Relaxed surfaces of InAsS (P21/m)

Miller indices refer to the conventional cell with roughly a = 4.5 Å, b = 3.8 Å, c = 8.6 Å, beta = 106.0°. A slab's termination, or an adsorbate's site, needn't be the most stable one. Unless it was free, the lattice is the bulk crystal's, which may come from another functional.

A (100) slab (8 As, 8 In and 8 S atoms), relaxed in r2SCAN+rVV10:
24
Lattice="3.8412 0 0 0 8.5786 0 0 0 30.1912" pbc="T T F"
S 0.96 8.506 7.123
As 0.96 3.967 7.754
In 2.881 0.827 8.492
In 0.96 6.432 8.653
As 2.881 3.332 9.293
S 2.881 7.308 10.032
S 0.96 1.284 11.505
As 0.96 5.201 12.156
In 2.881 2.128 12.923
In 0.96 7.698 12.913
As 2.881 4.617 13.701
S 2.881 8.548 14.329
S 0.96 2.514 15.862
As 0.96 6.446 16.491
In 0.96 0.356 17.268
In 2.881 3.365 17.278
As 2.881 5.862 18.035
S 2.881 1.2 18.686
S 0.96 3.754 20.159
As 0.96 7.731 20.899
In 2.881 4.631 21.538
In 0.96 1.657 21.699
As 2.881 7.095 22.438
S 2.881 2.556 23.068

A (100) slab (4 As, 4 In and 4 S atoms), relaxed in RPBE:
12
Lattice="3.8412 0 0 0 8.5786 0 0 0 21.5346" pbc="T T F"
S 0.96 7.974 5.717
As 0.96 3.496 6.493
In 2.881 0.321 7.109
In 0.96 5.99 7.451
As 2.881 2.818 8.059
S 2.881 6.912 8.846
S 0.96 1.666 12.689
As 0.96 5.76 13.475
In 2.881 2.589 14.084
In 0.96 8.258 14.425
As 2.881 5.082 15.041
S 2.881 0.604 15.817

A (100) slab with H added as an adsorbate (8 As, 1 H, 8 In and 8 S atoms), relaxed in RPBE with the first 12 atoms held:
25
Lattice="7.6823 0 0 0 8.5786 0 0 0 21.5346" pbc="T T F"
S 0.96 7.974 4.467
S 4.801 7.974 4.467
As 0.96 3.496 5.243
As 4.801 3.496 5.243
In 2.881 0.321 5.859
In 6.722 0.321 5.859
In 0.96 5.99 6.201
In 4.801 5.99 6.201
As 2.881 2.818 6.809
As 6.722 2.818 6.809
S 2.881 6.912 7.596
S 6.722 6.912 7.596
S 4.809 1.734 11.408
S 0.965 1.842 11.544
H 0.961 5.651 11.583
As 4.812 5.911 12.119
In 2.97 2.703 12.875
In 6.645 2.704 12.878
As 0.964 5.825 13.114
In 4.808 8.362 13.176
In 0.968 8.473 13.277
As 3.365 5.084 13.959
As 6.246 5.082 13.966
S 2.939 0.746 14.626
S 6.679 0.744 14.626

A (100) slab with H added as an adsorbate (8 As, 1 H, 8 In and 8 S atoms), relaxed in RPBE with the first 12 atoms held:
25
Lattice="7.6823 0 0 0 8.5786 0 0 0 21.5346" pbc="T T F"
S 0.96 7.974 4.467
S 4.801 7.974 4.467
As 0.96 3.496 5.243
As 4.801 3.496 5.243
In 2.881 0.321 5.859
In 6.722 0.321 5.859
In 0.96 5.99 6.201
In 4.801 5.99 6.201
As 2.881 2.818 6.809
As 6.722 2.818 6.809
S 2.881 6.912 7.596
S 6.722 6.912 7.596
H 0.768 7.14 11.587
As 0.766 5.596 11.743
S 4.611 2.085 11.85
S 0.773 1.834 12.011
As 4.609 6.4 12.348
In 2.673 2.987 13.232
In 6.551 2.986 13.228
As 2.492 5.679 13.648
In 4.614 0.173 13.651
As 6.723 5.678 13.651
In 0.773 8.523 13.974
S 2.769 1.186 15.101
S 6.459 1.189 15.1

A (100) slab (8 As, 8 In and 8 S atoms), relaxed in RPBE with the first 12 atoms held:
24
Lattice="7.6823 0 0 0 8.5786 0 0 0 21.5346" pbc="T T F"
S 0.96 7.974 4.467
S 4.801 7.974 4.467
As 0.96 3.496 5.243
As 4.801 3.496 5.243
In 2.881 0.321 5.859
In 6.722 0.321 5.859
In 0.96 5.99 6.201
In 4.801 5.99 6.201
As 2.881 2.818 6.809
As 6.722 2.818 6.809
S 2.881 6.912 7.596
S 6.722 6.912 7.596
S 0.965 1.85 11.52
S 4.806 1.852 11.518
As 0.965 5.933 12.297
As 4.806 5.935 12.295
In 2.885 2.768 12.916
In 6.727 2.768 12.916
In 0.965 8.433 13.246
In 4.806 8.434 13.241
As 2.888 5.266 13.867
As 6.725 5.266 13.867
S 2.887 0.775 14.638
S 6.725 0.775 14.638
